Relaxed structures from a DFT study of NH2 adsorbed on N/Ti-terminated TiN(100)

They can include metastable forms and reference structures, such as a clean host or a free molecule. Learned potentials proposed many of the starting structures, and made any amorphous part.

A slab (H2N49Ti48), relaxed in rev-vdW-DF2 with the first 48 atoms held:
99
Lattice="10.7848 0 0 -4.148 9.9552 0 0 0 22.5" pbc="T T F"
N 0.01 0 6
Ti 2.084 0.415 6
N 4.158 0.83 6
Ti 6.232 1.244 6
N 8.306 1.659 6
Ti -0.405 2.074 6
N 1.669 2.489 6
Ti 3.743 2.904 6
N 5.817 3.318 6
Ti 7.891 3.733 6
N -0.82 4.148 6
Ti 1.254 4.563 6
N 3.328 4.978 6
Ti 5.402 5.392 6
N 7.476 5.807 6
Ti -1.234 6.222 6
N 0.84 6.637 6
Ti 2.914 7.052 6
N 4.988 7.466 6
Ti 7.062 7.881 6
N -1.649 8.296 6
Ti 0.425 8.711 6
N 2.499 9.126 6
Ti 4.573 9.54 6
Ti 0.01 0 8.115
N 2.084 0.415 8.115
Ti 4.158 0.83 8.115
N 6.232 1.244 8.115
Ti 8.306 1.659 8.115
N -0.405 2.074 8.115
Ti 1.669 2.489 8.115
N 3.743 2.904 8.115
Ti 5.817 3.318 8.115
N 7.891 3.733 8.115
Ti -0.82 4.148 8.115
N 1.254 4.563 8.115
Ti 3.328 4.978 8.115
N 5.402 5.392 8.115
Ti 7.476 5.807 8.115
N -1.234 6.222 8.115
Ti 0.84 6.637 8.115
N 2.914 7.052 8.115
Ti 4.988 7.466 8.115
N 7.062 7.881 8.115
Ti -1.649 8.296 8.115
N 0.425 8.711 8.115
Ti 2.499 9.126 8.115
N 4.573 9.54 8.115
N 0.006 0.001 10.243
Ti 2.074 0.406 10.219
N 4.162 0.831 10.243
Ti 6.262 1.256 10.213
Ti -0.434 2.063 10.212
N 1.666 2.487 10.243
Ti 3.753 2.913 10.219
N 5.821 3.317 10.243
Ti 7.895 3.69 10.232
N -0.819 4.148 10.245
Ti 1.261 4.57 10.224
N 3.331 4.978 10.24
Ti 5.401 5.384 10.222
N 7.478 5.799 10.246
Ti -1.233 6.229 10.223
N 0.84 6.637 10.243
Ti 2.912 7.044 10.223
N 4.987 7.475 10.246
Ti 7.064 7.89 10.222
N -1.651 8.295 10.24
Ti 0.419 8.704 10.224
N 2.499 9.125 10.245
Ti 4.569 9.584 10.231
N 8.306 1.659 10.269
Ti 0.012 0.006 12.237
Ti 4.147 0.825 12.227
Ti 1.681 2.494 12.226
Ti 5.816 3.312 12.237
Ti -0.815 4.142 12.235
Ti 3.331 4.978 12.236
Ti 7.477 5.812 12.232
Ti 0.84 6.637 12.238
Ti 4.987 7.462 12.233
Ti -1.651 8.296 12.236
Ti 2.494 9.131 12.235
N 6.207 1.237 12.326
N -0.38 2.081 12.327
N 2.083 0.418 12.386
N 3.744 2.901 12.386
N 7.892 3.738 12.389
N 1.254 4.561 12.388
N 5.404 5.395 12.385
N -1.235 6.221 12.386
N 2.915 7.053 12.387
N 7.06 7.879 12.386
N 0.425 8.713 12.388
N 4.572 9.536 12.39
Ti 8.306 1.66 12.569
N 8.304 1.666 14.522
H 8.459 0.853 15.12
H 8.138 2.486 15.107

A slab (H2N49Ti48), relaxed in rev-vdW-DF2 with the first 48 atoms held:
99
Lattice="10.7848 0 0 -4.148 9.9552 0 0 0 22.5" pbc="T T F"
N 0.01 0 6
Ti 2.084 0.415 6
N 4.158 0.83 6
Ti 6.232 1.244 6
N 8.306 1.659 6
Ti -0.405 2.074 6
N 1.669 2.489 6
Ti 3.743 2.904 6
N 5.817 3.318 6
Ti 7.891 3.733 6
N -0.82 4.148 6
Ti 1.254 4.563 6
N 3.328 4.978 6
Ti 5.402 5.392 6
N 7.476 5.807 6
Ti -1.234 6.222 6
N 0.84 6.637 6
Ti 2.914 7.052 6
N 4.988 7.466 6
Ti 7.062 7.881 6
N -1.649 8.296 6
Ti 0.425 8.711 6
N 2.499 9.126 6
Ti 4.573 9.54 6
Ti 0.01 0 8.115
N 2.084 0.415 8.115
Ti 4.158 0.83 8.115
N 6.232 1.244 8.115
Ti 8.306 1.659 8.115
N -0.405 2.074 8.115
Ti 1.669 2.489 8.115
N 3.743 2.904 8.115
Ti 5.817 3.318 8.115
N 7.891 3.733 8.115
Ti -0.82 4.148 8.115
N 1.254 4.563 8.115
Ti 3.328 4.978 8.115
N 5.402 5.392 8.115
Ti 7.476 5.807 8.115
N -1.234 6.222 8.115
Ti 0.84 6.637 8.115
N 2.914 7.052 8.115
Ti 4.988 7.466 8.115
N 7.062 7.881 8.115
Ti -1.649 8.296 8.115
N 0.425 8.711 8.115
Ti 2.499 9.126 8.115
N 4.573 9.54 8.115
Ti 2.083 0.447 10.233
N 4.146 0.837 10.248
Ti 6.21 1.237 10.219
N 8.3 1.656 10.239
Ti -0.391 2.094 10.206
Ti 3.713 2.892 10.233
N 5.817 3.318 10.246
Ti 7.921 3.744 10.233
Ti 1.241 4.542 10.206
N 3.334 4.981 10.239
Ti 5.425 5.4 10.219
N 7.488 5.799 10.248
Ti -1.233 6.19 10.233
N 0.84 6.643 10.239
Ti 2.923 7.066 10.219
N 4.992 7.463 10.239
Ti 7.063 7.857 10.219
N -1.649 8.296 10.246
Ti 0.423 8.734 10.219
N 2.494 9.129 10.239
Ti 4.563 9.526 10.219
N -4.139 9.949 10.239
N 1.661 2.494 10.283
N -0.812 4.143 10.283
Ti 4.133 0.846 12.25
Ti 8.291 1.647 12.22
Ti 5.817 3.318 12.233
Ti 3.343 4.989 12.22
Ti 7.501 5.791 12.25
Ti 0.844 6.655 12.221
Ti 4.993 7.463 12.235
Ti -1.649 8.296 12.233
Ti 2.493 9.129 12.235
Ti 6.642 9.937 12.22
N -0.46 1.991 12.253
N 1.31 4.646 12.253
N 2.063 0.419 12.404
N 6.22 1.248 12.386
Ti 1.606 2.531 12.403
N 3.731 2.921 12.404
N 7.904 3.716 12.404
Ti -0.757 4.106 12.403
N 5.414 5.389 12.386
N -1.214 6.217 12.404
N 2.92 7.062 12.384
N 7.069 7.872 12.386
N 0.417 8.72 12.386
N 4.566 9.53 12.384
N 0.425 3.318 14.154
H -0.035 2.628 14.758
H 0.885 4.007 14.759
